Relaxed structures from a DFT study of In(NMe2)3 adsorbed on hydroxylated β-Ga2O3(010), with 5.8 terminal OH and 5.8 bridging OH per nm²

They can include metastable forms and reference structures, such as a clean host or a free molecule. Learned potentials proposed many of the starting structures, and made any amorphous part.

A slab (C6Ga48H50InN3O88), relaxed in r2SCAN+rVV10 with the first 64 atoms held:
196
Lattice="11.595 0 0 -2.9132 11.8541 0 0 0 36" pbc="T T F"
H 0.086 2.013 5
H 5.877 2.017 5.003
H 3.481 5.823 5.08
H 9.279 5.826 5.08
H 0.776 6.104 5.14
H 6.575 6.106 5.142
H 3.143 9.469 5.338
H 8.938 9.467 5.337
O 2.661 6.245 5.365
O 8.458 6.245 5.366
O -0.102 5.953 5.536
O 5.697 5.956 5.538
O 2.764 10.25 5.752
O 8.56 10.249 5.751
O -0.211 1.915 5.909
O 5.583 1.913 5.912
H -0.789 7.461 6.334
H 5.008 7.463 6.335
H 4.661 0.448 6.402
H 10.461 0.448 6.402
H -1.98 11.414 6.382
H 3.818 11.414 6.382
H 4.384 3.201 6.571
H 10.173 3.206 6.567
Ga 0.117 4.928 7.009
Ga 5.914 4.929 7.009
Ga 2.827 6.977 6.999
Ga 8.624 6.977 7
O 1.466 0.061 7.066
O 7.263 0.061 7.067
O -1.32 7.886 7.054
O 4.476 7.888 7.054
O 1.3 11.826 7.138
O 7.098 11.827 7.137
O 1.547 3.789 7.156
O 7.344 3.789 7.156
O 4.306 3.982 7.152
O 10.102 3.982 7.155
O 1.374 8.075 7.207
O 7.172 8.075 7.207
Ga 1.709 9.922 7.244
Ga 7.506 9.922 7.244
Ga 1.116 1.959 7.26
Ga 6.912 1.959 7.261
Ga 2.921 4.041 8.534
Ga 8.717 4.042 8.535
Ga 4.236 1.048 8.644
Ga 10.034 1.049 8.644
O 2.686 2.036 8.598
O 8.483 2.036 8.598
O 0.06 5.902 8.586
O 5.857 5.903 8.587
O 2.857 5.961 8.554
O 8.654 5.961 8.554
Ga -0.029 7.827 8.558
Ga 5.768 7.827 8.558
O 0.17 9.835 8.603
O 5.967 9.835 8.604
Ga -1.381 10.825 8.586
Ga 4.416 10.825 8.587
O 2.834 9.941 8.747
O 8.632 9.941 8.747
O 0.025 1.931 8.768
O 5.823 1.93 8.769
O -1.283 7.878 10.039
O 1.535 3.847 10.134
O 7.34 3.859 10.132
O 4.143 3.975 10.07
O 9.941 3.983 10.069
Ga -0.04 4.842 10.076
Ga 5.757 4.841 10.076
Ga 2.922 7.008 10.061
Ga 8.694 7.016 10.053
O 4.527 7.88 10.078
O 1.339 8.005 10.139
O 7.128 8.015 10.137
O 4.386 11.826 10.147
O 4.279 0.044 10.179
O 10.062 0.041 10.182
Ga 1.315 1.875 10.222
Ga 7.13 1.888 10.21
Ga 1.547 9.988 10.203
Ga 7.346 9.982 10.216
O -1.398 11.822 10.153
Ga 2.96 4.036 11.591
Ga 8.783 4.063 11.605
O 0.047 5.884 11.594
O 5.819 5.886 11.593
O 2.83 5.95 11.564
O 8.617 5.98 11.571
Ga -0.103 7.805 11.553
O 0.095 9.805 11.63
Ga 10.132 1.048 11.727
Ga 4.345 1.086 11.696
O 0.146 1.92 11.744
O 5.949 1.962 11.727
O 2.761 2.062 11.656
O 8.566 2.067 11.651
Ga 5.694 7.812 11.652
O 5.883 9.806 11.654
O 2.713 9.922 11.734
O 8.508 9.948 11.741
Ga -1.482 10.817 11.704
Ga 4.317 10.804 11.682
O -1.36 7.878 13.013
O 4.257 3.96 13.098
O 9.983 4.051 13.112
Ga 0.019 4.854 13.114
Ga 5.819 4.865 13.1
Ga 2.839 6.968 13.08
Ga 8.631 7.051 13.051
O 4.445 7.819 13.13
O 7.077 7.992 13.126
O 4.254 0.041 13.203
O 10.055 0.008 13.245
Ga 7.213 1.921 13.204
O 1.587 3.868 13.172
O 7.392 3.923 13.162
O 1.284 7.966 13.164
Ga 7.204 9.932 13.234
Ga 1.423 9.972 13.19
O 4.356 11.847 13.204
Ga 1.389 1.901 13.259
O -1.44 11.836 13.26
O 2.808 5.828 14.531
Ga -0.235 7.847 14.518
O 2.794 2.142 14.643
O 8.564 2.11 14.599
Ga 3.154 3.991 14.616
O 0.099 5.948 14.607
O 8.589 6.028 14.64
O 0.045 9.713 14.562
O 5.767 9.733 14.649
O 5.865 1.94 14.706
O 0.028 1.962 14.68
Ga 8.816 4.011 14.685
O 5.93 5.953 14.653
H 6.918 6.057 14.748
O 8.515 9.912 14.725
O 2.688 10.018 14.748
Ga 4.223 1.018 14.762
Ga 10.014 1.025 14.788
Ga -1.419 10.789 14.786
Ga 4.365 10.887 14.768
Ga 5.282 7.924 14.899
H -0.123 2.789 15.187
H 3.087 6.521 15.243
H -0.386 5.467 15.324
H 9.161 6.483 15.314
H 6.428 1.513 15.393
H 2.123 10.501 15.423
H 3.041 8.504 15.498
H 7.989 10.313 15.454
O 10.34 4.069 15.846
O 3.599 7.75 15.767
O -1.22 7.56 16.059
H 8.029 7.764 16.076
O 7.447 4.141 16.157
O 1.467 11.795 16.229
O 10.182 0.007 16.284
O 7.24 0.074 16.278
O -1.252 11.48 16.446
H 7.374 3.234 16.475
N 3.819 4.229 16.538
H -1.464 8.359 16.534
H 0.57 11.64 16.589
H 0.867 0.1 16.72
H 6.399 11.757 16.696
H 4.934 2.442 16.83
H 10.084 4.109 16.772
N 6.05 7.542 16.784
H 3.516 11.732 16.77
In 5.798 5.33 16.922
H 2.534 5.903 16.951
C 7.452 7.939 16.973
H 3.203 2.289 17.183
C 4.069 2.954 17.248
H 1.779 4.314 17.175
H 7.503 9.015 17.184
C 2.71 4.886 17.288
H 5.289 9.275 17.744
H 7.913 7.41 17.816
H 4.274 7.839 17.926
C 5.302 8.186 17.887
H 4.278 3.146 18.304
H 2.95 4.909 18.354
H 7.837 3.73 18.626
H 5.805 7.975 18.836
N 6.191 4.994 18.946
C 7.024 3.88 19.338
H 6.476 2.923 19.439
H 4.554 6.097 19.682
C 5.194 5.257 19.959
H 4.536 4.393 20.173
H 7.483 4.079 20.319
H 5.677 5.515 20.914

A slab (C6Ga48H50InN3O88), relaxed in r2SCAN+rVV10 with the first 64 atoms held:
196
Lattice="11.595 0 0 -2.9132 11.8541 0 0 0 36" pbc="T T F"
H 0.086 2.013 5
H 5.877 2.017 5.003
H 3.481 5.823 5.08
H 9.279 5.826 5.08
H 0.776 6.104 5.14
H 6.575 6.106 5.142
H 3.143 9.469 5.338
H 8.938 9.467 5.337
O 2.661 6.245 5.365
O 8.458 6.245 5.366
O -0.102 5.953 5.536
O 5.697 5.956 5.538
O 2.764 10.25 5.752
O 8.56 10.249 5.751
O -0.211 1.915 5.909
O 5.583 1.913 5.912
H -0.789 7.461 6.334
H 5.008 7.463 6.335
H 4.661 0.448 6.402
H 10.461 0.448 6.402
H -1.98 11.414 6.382
H 3.818 11.414 6.382
H 4.384 3.201 6.571
H 10.173 3.206 6.567
Ga 0.117 4.928 7.009
Ga 5.914 4.929 7.009
Ga 2.827 6.977 6.999
Ga 8.624 6.977 7
O 1.466 0.061 7.066
O 7.263 0.061 7.067
O -1.32 7.886 7.054
O 4.476 7.888 7.054
O 1.3 11.826 7.138
O 7.098 11.827 7.137
O 1.547 3.789 7.156
O 7.344 3.789 7.156
O 4.306 3.982 7.152
O 10.102 3.982 7.155
O 1.374 8.075 7.207
O 7.172 8.075 7.207
Ga 1.709 9.922 7.244
Ga 7.506 9.922 7.244
Ga 1.116 1.959 7.26
Ga 6.912 1.959 7.261
Ga 2.921 4.041 8.534
Ga 8.717 4.042 8.535
Ga 4.236 1.048 8.644
Ga 10.034 1.049 8.644
O 2.686 2.036 8.598
O 8.483 2.036 8.598
O 0.06 5.902 8.586
O 5.857 5.903 8.587
O 2.857 5.961 8.554
O 8.654 5.961 8.554
Ga -0.029 7.827 8.558
Ga 5.768 7.827 8.558
O 0.17 9.835 8.603
O 5.967 9.835 8.604
Ga -1.381 10.825 8.586
Ga 4.416 10.825 8.587
O 2.834 9.941 8.747
O 8.632 9.941 8.747
O 0.025 1.931 8.768
O 5.823 1.93 8.769
O 1.548 3.852 10.127
O 7.333 3.856 10.135
O 4.151 3.973 10.064
O 9.94 3.978 10.052
Ga -0.034 4.829 10.059
Ga 5.754 4.851 10.084
Ga 2.901 6.997 10.079
Ga 8.707 7.007 10.076
O -1.282 7.883 10.056
O 4.514 7.871 10.052
O 1.334 8.007 10.136
O 7.129 8.003 10.143
O -1.401 11.818 10.149
O 4.275 0.04 10.18
O 10.07 0.048 10.185
Ga 1.335 1.877 10.206
Ga 7.118 1.875 10.221
Ga 1.552 9.978 10.208
Ga 7.343 9.985 10.205
O 4.394 11.821 10.156
O 2.769 2.056 11.636
Ga 2.989 4.042 11.592
Ga 8.757 4.065 11.556
O 0.045 5.892 11.555
O 5.834 5.878 11.609
O 2.846 5.956 11.595
O 8.62 5.979 11.606
Ga -0.107 7.807 11.598
Ga 5.68 7.802 11.585
O 0.102 9.797 11.646
O 5.906 9.797 11.631
Ga 4.342 1.063 11.707
Ga 10.137 1.09 11.709
O 0.158 1.943 11.714
O 5.944 1.948 11.749
O 8.55 2.073 11.661
O 2.714 9.943 11.729
O 8.522 9.921 11.73
Ga -1.466 10.802 11.69
Ga 4.33 10.798 11.699
O 10.034 4.005 13.01
O 4.224 3.973 13.113
Ga 0.033 4.884 13.064
Ga 5.809 4.873 13.148
O -1.333 7.818 13.096
O 1.291 7.929 13.143
O 4.439 7.877 13.062
O 4.287 0.021 13.237
O 10.081 0.057 13.225
Ga 1.387 1.892 13.217
Ga 7.191 1.904 13.245
O 1.583 3.901 13.152
O 7.39 3.92 13.194
Ga 2.868 6.937 13.16
Ga 8.658 6.975 13.159
O 7.085 7.943 13.191
Ga 1.455 9.934 13.218
Ga 7.269 9.983 13.198
O -1.445 11.824 13.234
O 4.345 11.841 13.234
O 2.762 2.147 14.537
Ga 8.931 4.001 14.515
O 5.904 9.791 14.521
O 0.006 1.994 14.616
O 8.549 2.146 14.646
Ga 3.003 4.057 14.586
O 0.079 5.862 14.62
Ga -0.143 7.821 14.642
Ga 5.616 7.909 14.558
O 0.075 9.72 14.578
O 2.814 9.896 14.641
Ga 4.217 1.075 14.717
O 5.837 1.994 14.707
O 2.959 5.941 14.694
O 5.644 5.916 14.674
O 8.578 5.895 14.701
O 8.56 9.884 14.731
Ga 10.009 1.032 14.793
Ga -1.389 10.776 14.759
Ga 4.424 10.819 14.771
H 4.671 5.887 14.894
H -0.113 2.806 15.143
H -0.441 5.378 15.306
H 9.153 6.393 15.365
H 2.531 9.349 15.392
H 8.026 10.324 15.433
H 6.245 2.104 15.62
H 2.113 6.924 15.596
O 10.286 4.022 15.853
O 1.548 7.716 15.927
O -1.389 7.508 16.023
H 6.384 4.375 16.242
O 10.3 0.046 16.286
O 4.999 7.885 16.279
H -1.902 8.284 16.27
O 4.644 11.548 16.407
O -1.287 11.55 16.401
O 4.084 0.535 16.491
H 7.097 0.532 16.535
H 3.142 0.204 16.61
H 1.456 2.666 16.623
N 3.184 3.897 16.639
H 6.504 11.67 16.634
H 0.769 0.07 16.655
H 5.172 8.73 16.705
H 10.012 3.985 16.772
H 1.118 4.413 16.753
H 1.233 7.524 16.817
H 7.972 3.894 16.869
H 4.59 5.464 17.032
C 1.789 3.605 17.068
C 6.894 3.916 17.091
H 2.917 5.938 17.205
N 6.432 2.556 17.338
C 3.615 5.116 17.365
In 4.359 2.318 17.662
H 6.78 4.589 17.955
H 8.281 1.871 18.095
H 1.736 3.523 18.16
C 7.234 1.969 18.417
H 3.643 4.918 18.445
H 6.877 0.969 18.672
H 1.867 0.955 18.8
H 7.224 2.582 19.329
N 3.474 2.116 19.509
C 2.514 1.042 19.676
H 2.975 0.054 19.84
H 1.871 1.245 20.545
H 5.024 3.081 20.554
C 4.324 2.25 20.676
H 4.912 1.347 20.911
H 3.711 2.469 21.562

A slab (C6Ga48H50InN3O88), relaxed in r2SCAN+rVV10 with the first 64 atoms held:
196
Lattice="11.595 0 0 -2.9132 11.8541 0 0 0 36" pbc="T T F"
H 0.086 2.013 5
H 5.877 2.017 5.003
H 3.481 5.823 5.08
H 9.279 5.826 5.08
H 0.776 6.104 5.14
H 6.575 6.106 5.142
H 3.143 9.469 5.338
H 8.938 9.467 5.337
O 2.661 6.245 5.365
O 8.458 6.245 5.366
O -0.102 5.953 5.536
O 5.697 5.956 5.538
O 2.764 10.25 5.752
O 8.56 10.249 5.751
O -0.211 1.915 5.909
O 5.583 1.913 5.912
H -0.789 7.461 6.334
H 5.008 7.463 6.335
H 4.661 0.448 6.402
H 10.461 0.448 6.402
H -1.98 11.414 6.382
H 3.818 11.414 6.382
H 4.384 3.201 6.571
H 10.173 3.206 6.567
Ga 0.117 4.928 7.009
Ga 5.914 4.929 7.009
Ga 2.827 6.977 6.999
Ga 8.624 6.977 7
O 1.466 0.061 7.066
O 7.263 0.061 7.067
O -1.32 7.886 7.054
O 4.476 7.888 7.054
O 1.3 11.826 7.138
O 7.098 11.827 7.137
O 1.547 3.789 7.156
O 7.344 3.789 7.156
O 4.306 3.982 7.152
O 10.102 3.982 7.155
O 1.374 8.075 7.207
O 7.172 8.075 7.207
Ga 1.709 9.922 7.244
Ga 7.506 9.922 7.244
Ga 1.116 1.959 7.26
Ga 6.912 1.959 7.261
Ga 2.921 4.041 8.534
Ga 8.717 4.042 8.535
Ga 4.236 1.048 8.644
Ga 10.034 1.049 8.644
O 2.686 2.036 8.598
O 8.483 2.036 8.598
O 0.06 5.902 8.586
O 5.857 5.903 8.587
O 2.857 5.961 8.554
O 8.654 5.961 8.554
Ga -0.029 7.827 8.558
Ga 5.768 7.827 8.558
O 0.17 9.835 8.603
O 5.967 9.835 8.604
Ga -1.381 10.825 8.586
Ga 4.416 10.825 8.587
O 2.834 9.941 8.747
O 8.632 9.941 8.747
O 0.025 1.931 8.768
O 5.823 1.93 8.769
O 4.148 3.978 10.042
O 9.947 3.979 10.049
O -1.294 7.881 10.041
O 4.505 7.881 10.04
O 1.539 3.849 10.13
O 7.338 3.845 10.137
Ga -0.037 4.84 10.069
Ga 5.761 4.836 10.068
Ga 2.899 7.004 10.072
Ga 8.694 7 10.076
O 1.33 8.017 10.142
O 7.128 8.013 10.136
O 4.276 0.045 10.188
O 10.073 0.048 10.187
Ga 1.329 1.87 10.217
Ga 7.129 1.866 10.224
Ga 1.553 9.991 10.213
Ga 7.345 9.992 10.209
O -1.4 11.815 10.154
O 4.394 11.811 10.163
O 2.775 2.055 11.649
Ga 2.98 4.046 11.557
Ga 8.783 4.04 11.566
O 0.045 5.906 11.569
O 5.855 5.9 11.565
O 2.811 5.965 11.591
O 8.621 5.959 11.598
Ga -0.13 7.819 11.566
Ga 5.674 7.814 11.565
O 5.887 9.801 11.643
Ga 4.353 1.066 11.725
Ga 10.15 1.063 11.733
O 0.172 1.921 11.74
O 8.573 2.058 11.662
O 0.091 9.8 11.655
O 8.506 9.936 11.739
Ga -1.481 10.813 11.705
Ga 4.323 10.817 11.727
O 5.972 1.913 11.751
O 2.708 9.946 11.752
O 4.298 4.005 12.97
O 10.09 4.005 13.006
O 4.387 7.84 13.018
O -1.408 7.853 13.032
Ga 0.084 4.89 13.085
Ga 5.881 4.897 13.091
Ga 2.805 6.955 13.14
Ga 8.602 6.958 13.144
O 7.045 7.936 13.149
O 10.069 0.026 13.249
Ga 1.411 1.906 13.248
O 1.642 3.918 13.154
O 7.435 3.904 13.182
O 1.251 7.947 13.173
Ga 7.232 9.949 13.22
Ga 1.446 9.954 13.23
O 4.264 0.027 13.255
Ga 7.208 1.897 13.273
O -1.436 11.824 13.26
O 4.355 11.829 13.285
Ga 3.245 4.003 14.513
Ga 9.009 3.986 14.524
Ga -0.283 7.843 14.538
Ga 5.499 7.847 14.534
O 0.036 1.973 14.646
O 8.598 2.149 14.633
O 2.782 2.171 14.599
O 0.112 5.946 14.609
O 5.903 5.954 14.61
O 0.065 9.701 14.61
O 5.839 9.689 14.559
O 5.839 1.965 14.69
O 2.862 5.891 14.68
O 8.663 5.886 14.683
O 2.762 9.909 14.73
O 8.533 9.856 14.723
Ga 10.031 1.014 14.82
Ga 4.225 1.058 14.773
Ga -1.424 10.764 14.774
Ga 4.418 10.826 14.846
H -0.033 2.757 15.223
H 5.633 2.826 15.151
H 5.458 5.438 15.334
H -0.339 5.458 15.338
H 3.381 6.386 15.375
H 9.19 6.387 15.368
H 8.01 10.291 15.441
H 2.229 10.103 15.518
O 4.596 4.015 15.795
O 10.337 4.041 15.874
O -1.322 7.52 16.038
O 4.459 7.537 16.036
O 7.374 11.825 16.274
O 4.166 0.214 16.401
O -1.294 11.466 16.436
H -1.682 8.3 16.471
H 4.175 8.323 16.512
O 4.707 11.399 16.504
H 6.476 11.585 16.604
H 0.299 11.815 16.557
H 0.785 0.008 16.726
H 4.277 3.651 16.721
H 10.035 4.03 16.786
H 7.142 0.307 16.958
H 1.999 2.262 17.102
H 6.688 3.219 17.096
H 8.301 2.554 17.413
H 1.909 4.012 17.392
C 7.296 2.7 17.841
C 2.248 3.05 17.817
N 3.686 3.087 18.057
N 6.721 1.411 18.185
In 4.646 1.214 18.34
H 0.523 9.88 18.368
H 3.726 5.111 18.65
H 1.662 2.888 18.733
H 7.405 3.367 18.712
H 2.238 10.116 18.763
H 8.525 0.626 18.942
C 4.02 4.122 19.031
C 1.221 10.232 19.15
H 5.097 4.146 19.206
C 7.486 0.789 19.262
H -1.15 11.501 19.352
H 4.15 11.671 19.52
N 0.982 11.599 19.568
H 3.517 3.979 19.998
H 1.114 9.547 20.004
C -0.363 11.764 20.081
H 7.513 1.402 20.175
H 2.383 0.942 20.4
H -0.516 11.123 20.962

A slab (C6Ga48H50InN3O88), relaxed in r2SCAN+rVV10 with the first 64 atoms held:
196
Lattice="11.595 0 0 -2.9132 11.8541 0 0 0 36" pbc="T T F"
H 0.086 2.013 5
H 5.877 2.017 5.003
H 3.481 5.823 5.08
H 9.279 5.826 5.08
H 0.776 6.104 5.14
H 6.575 6.106 5.142
H 3.143 9.469 5.338
H 8.938 9.467 5.337
O 2.661 6.245 5.365
O 8.458 6.245 5.366
O -0.102 5.953 5.536
O 5.697 5.956 5.538
O 2.764 10.25 5.752
O 8.56 10.249 5.751
O -0.211 1.915 5.909
O 5.583 1.913 5.912
H -0.789 7.461 6.334
H 5.008 7.463 6.335
H 4.661 0.448 6.402
H 10.461 0.448 6.402
H -1.98 11.414 6.382
H 3.818 11.414 6.382
H 4.384 3.201 6.571
H 10.173 3.206 6.567
Ga 0.117 4.928 7.009
Ga 5.914 4.929 7.009
Ga 2.827 6.977 6.999
Ga 8.624 6.977 7
O 1.466 0.061 7.066
O 7.263 0.061 7.067
O -1.32 7.886 7.054
O 4.476 7.888 7.054
O 1.3 11.826 7.138
O 7.098 11.827 7.137
O 1.547 3.789 7.156
O 7.344 3.789 7.156
O 4.306 3.982 7.152
O 10.102 3.982 7.155
O 1.374 8.075 7.207
O 7.172 8.075 7.207
Ga 1.709 9.922 7.244
Ga 7.506 9.922 7.244
Ga 1.116 1.959 7.26
Ga 6.912 1.959 7.261
Ga 2.921 4.041 8.534
Ga 8.717 4.042 8.535
Ga 4.236 1.048 8.644
Ga 10.034 1.049 8.644
O 2.686 2.036 8.598
O 8.483 2.036 8.598
O 0.06 5.902 8.586
O 5.857 5.903 8.587
O 2.857 5.961 8.554
O 8.654 5.961 8.554
Ga -0.029 7.827 8.558
Ga 5.768 7.827 8.558
O 0.17 9.835 8.603
O 5.967 9.835 8.604
Ga -1.381 10.825 8.586
Ga 4.416 10.825 8.587
O 2.834 9.941 8.747
O 8.632 9.941 8.747
O 0.025 1.931 8.768
O 5.823 1.93 8.769
O 9.946 3.974 10.05
O -1.291 7.885 10.04
O 4.5 7.877 10.041
O 1.547 3.849 10.135
O 7.335 3.852 10.133
O 4.157 3.982 10.054
Ga -0.033 4.83 10.064
Ga 5.763 4.86 10.096
Ga 2.899 6.984 10.095
Ga 8.695 7.012 10.065
O 1.332 8.007 10.141
O 7.125 8.013 10.135
O 4.394 11.821 10.15
O 4.272 0.042 10.182
O 10.069 0.048 10.185
Ga 1.332 1.876 10.218
Ga 7.123 1.875 10.21
Ga 1.55 9.985 10.203
Ga 7.343 9.989 10.21
O -1.397 11.818 10.154
Ga 3.014 4.044 11.582
Ga 8.764 4.053 11.555
O 0.043 5.897 11.565
O 5.827 5.901 11.608
O 2.827 5.957 11.621
O 8.612 5.963 11.579
Ga -0.114 7.809 11.558
Ga 5.655 7.817 11.571
O 5.892 9.806 11.635
Ga 4.345 1.058 11.72
Ga 10.149 1.066 11.723
O 0.171 1.916 11.741
O 5.959 1.922 11.735
O 2.775 2.058 11.651
O 8.568 2.064 11.659
O 0.093 9.795 11.652
O 2.705 9.945 11.732
O 8.51 9.954 11.74
Ga -1.472 10.815 11.705
Ga 4.321 10.806 11.694
O 10.072 4.012 13.006
O -1.414 7.835 13.011
O 4.373 7.914 13.037
O 4.29 3.954 13.061
Ga 0.068 4.895 13.083
Ga 8.587 6.954 13.121
O 7.072 7.983 13.127
O 4.277 0.027 13.245
Ga 1.418 1.891 13.249
Ga 7.202 1.911 13.214
O 1.596 3.885 13.16
O 7.414 3.924 13.17
Ga 5.833 4.945 13.2
Ga 2.839 6.916 13.222
O 1.252 7.926 13.174
Ga 1.446 9.94 13.21
Ga 7.248 9.966 13.222
O 4.376 11.827 13.238
O 10.071 0.037 13.25
O -1.43 11.826 13.261
Ga 8.952 3.997 14.49
Ga 3.096 4.071 14.518
Ga 5.559 7.798 14.494
Ga -0.29 7.85 14.5
O 2.806 2.167 14.603
O 8.555 2.154 14.638
O 0.096 5.932 14.635
O 0.052 9.698 14.591
O 5.859 9.692 14.585
O 0.031 1.953 14.665
O 5.884 1.991 14.713
O 2.938 5.904 14.713
O 8.636 5.903 14.677
O 5.832 5.986 14.662
O 2.736 9.876 14.721
Ga 10.002 1.034 14.804
Ga 4.242 1.059 14.778
O 8.549 9.907 14.758
Ga -1.389 10.81 14.806
Ga 4.394 10.766 14.754
H -0.055 2.761 15.203
H -0.415 5.452 15.33
H 9.198 6.402 15.339
H 6.449 1.679 15.442
H 2.197 10.302 15.422
H 8.005 10.326 15.465
O 10.268 4.051 15.867
O -1.355 7.546 16.012
H 6.441 5.365 16.121
H 1.745 6.511 16.122
O 10.174 0.018 16.292
O 4.447 0.076 16.296
O 4.805 7.832 16.268
H -1.835 8.334 16.287
O 4.409 11.66 16.342
O 3.609 4.062 16.381
O -1.212 11.536 16.448
H 0.906 0.159 16.712
H 0.645 11.748 16.656
H 3.511 11.701 16.707
H 6.382 11.732 16.681
H 9.972 3.919 16.771
H 4.899 8.648 16.768
H 3.515 3.24 16.868
H 5.905 3.19 16.982
H 2.321 8.669 16.969
N 6.354 5.227 17.146
In 4.123 6.004 17.143
N 1.908 6.619 17.127
H 7.622 3.519 17.275
H 1.153 4.688 17.447
C 6.597 3.835 17.518
H 7.107 7.156 17.474
H 0.647 8.297 17.454
H 8.322 5.874 17.63
C 1.696 8.003 17.565
H 0.002 6 17.809
C 7.275 6.138 17.826
C 1.051 5.689 17.869
H 6.45 3.703 18.591
H 1.98 8.082 18.615
H 1.374 5.675 18.911
H 7.1 6.107 18.903
H 4.3 8.382 19.109
N 4.072 6.293 19.229
H 4.05 4.247 19.7
C 4.539 7.546 19.773
H 5.63 7.581 19.961
C 4.404 5.2 20.106
H 5.489 5.09 20.306
H 4.055 7.76 20.741
H 3.928 5.327 21.093

A slab (Ga48H32O88), relaxed in r2SCAN+rVV10 with the first 64 atoms held:
168
Lattice="11.595 0 0 -2.9132 11.8541 0 0 0 29" pbc="T T F"
H 0.086 2.013 5
H 5.877 2.017 5.003
H 3.481 5.823 5.08
H 9.279 5.826 5.08
H 0.776 6.104 5.14
H 6.575 6.106 5.142
H 3.143 9.469 5.338
H 8.938 9.467 5.337
O 2.661 6.245 5.365
O 8.458 6.245 5.366
O -0.102 5.953 5.536
O 5.697 5.956 5.538
O 2.764 10.25 5.752
O 8.56 10.249 5.751
O -0.211 1.915 5.909
O 5.583 1.913 5.912
H -0.789 7.461 6.334
H 5.008 7.463 6.335
H 4.661 0.448 6.402
H 10.461 0.448 6.402
H -1.98 11.414 6.382
H 3.818 11.414 6.382
H 4.384 3.201 6.571
H 10.173 3.206 6.567
Ga 0.117 4.928 7.009
Ga 5.914 4.929 7.009
Ga 2.827 6.977 6.999
Ga 8.624 6.977 7
O 1.466 0.061 7.066
O 7.263 0.061 7.067
O -1.32 7.886 7.054
O 4.476 7.888 7.054
O 1.3 11.826 7.138
O 7.098 11.827 7.137
O 1.547 3.789 7.156
O 7.344 3.789 7.156
O 4.306 3.982 7.152
O 10.102 3.982 7.155
O 1.374 8.075 7.207
O 7.172 8.075 7.207
Ga 1.709 9.922 7.244
Ga 7.506 9.922 7.244
Ga 1.116 1.959 7.26
Ga 6.912 1.959 7.261
Ga 2.921 4.041 8.534
Ga 8.717 4.042 8.535
Ga 4.236 1.048 8.644
Ga 10.034 1.049 8.644
O 2.686 2.036 8.598
O 8.483 2.036 8.598
O 0.06 5.902 8.586
O 5.857 5.903 8.587
O 2.857 5.961 8.554
O 8.654 5.961 8.554
Ga -0.029 7.827 8.558
Ga 5.768 7.827 8.558
O 0.17 9.835 8.603
O 5.967 9.835 8.604
Ga -1.381 10.825 8.586
Ga 4.416 10.825 8.587
O 2.834 9.941 8.747
O 8.632 9.941 8.747
O 0.025 1.931 8.768
O 5.823 1.93 8.769
O 4.169 3.969 10.028
O -1.285 7.89 10.04
O 4.497 7.886 10.037
O 1.542 3.842 10.123
O 7.338 3.85 10.133
O 9.936 3.982 10.069
Ga -0.045 4.835 10.07
Ga 5.775 4.853 10.088
Ga 2.9 6.991 10.088
Ga 8.701 7.011 10.065
O 7.127 8.017 10.129
O 4.393 11.819 10.15
O 10.069 0.042 10.181
O 4.272 0.05 10.192
Ga 1.32 1.866 10.216
Ga 7.124 1.877 10.218
O 1.338 8.015 10.15
Ga 1.555 9.995 10.215
Ga 7.351 9.989 10.211
O -1.395 11.816 10.156
Ga 3.004 4.03 11.511
O 8.563 2.052 11.647
Ga 8.754 4.059 11.602
O 0.04 5.9 11.571
O 2.814 5.937 11.602
O 5.827 5.91 11.588
O 8.62 5.983 11.585
Ga -0.105 7.821 11.562
Ga 5.665 7.819 11.556
O 5.89 9.803 11.649
Ga 4.35 1.051 11.743
Ga 10.131 1.053 11.725
O 0.154 1.907 11.733
O 2.772 2.056 11.674
O 0.112 9.812 11.657
O 8.52 9.95 11.739
Ga -1.464 10.815 11.712
Ga 4.328 10.82 11.7
O 5.966 1.904 11.753
O 2.707 9.97 11.759
O 4.297 3.982 12.996
O 4.376 7.838 13.024
O -1.366 7.884 13.015
O 1.544 3.874 13.101
O 7.388 3.921 13.138
O 9.997 4.015 13.075
Ga -0.021 4.887 13.088
Ga 8.636 7.001 13.111
O 7.073 7.981 13.109
O 10.077 0.013 13.246
Ga 1.381 1.892 13.244
Ga 7.228 1.92 13.228
Ga 5.852 4.969 13.18
Ga 2.821 6.874 13.203
O 1.3 7.943 13.192
Ga 1.463 9.965 13.243
Ga 7.253 9.951 13.229
O 4.284 0.066 13.299
O -1.407 11.844 13.268
O 4.384 11.818 13.254
Ga 3.012 4.087 14.331
Ga -0.236 7.846 14.524
Ga 5.568 7.756 14.474
O 8.595 2.134 14.586
O 0.136 5.94 14.598
O 5.842 9.626 14.637
O 0.076 9.711 14.582
O 0.062 1.958 14.671
O 2.851 2.289 14.712
Ga 8.863 4.038 14.66
O 2.928 5.833 14.741
O 5.91 5.964 14.703
O 8.747 6.01 14.655
O 8.556 9.895 14.731
Ga 10.028 1.04 14.793
Ga 4.259 1.108 14.842
O 5.938 1.975 14.815
O 2.764 9.884 14.823
Ga -1.383 10.793 14.802
Ga 4.432 10.785 14.781
H -0.092 2.786 15.182
H -0.331 5.451 15.32
H 6.493 1.439 15.44
H 9.254 6.512 15.35
H 8.023 10.295 15.458
H 2.211 10.397 15.473
H 6.798 5.033 15.629
H 3.697 6.828 15.673
O 10.373 4.021 15.832
H 3.528 8.399 15.787
H 6.762 3.473 15.886
O 4.18 7.687 15.941
O 7.34 4.247 15.992
O -1.221 7.561 16.064
O 4.431 0.003 16.273
O 7.309 0.016 16.251
O 7.3 11.84 16.254
O -1.21 11.54 16.427
H -1.529 8.353 16.512
H 0.63 11.698 16.646
H 0.905 0.15 16.705
H 6.444 11.744 16.695
H 10.143 4.032 16.765
H 3.6 11.698 16.774
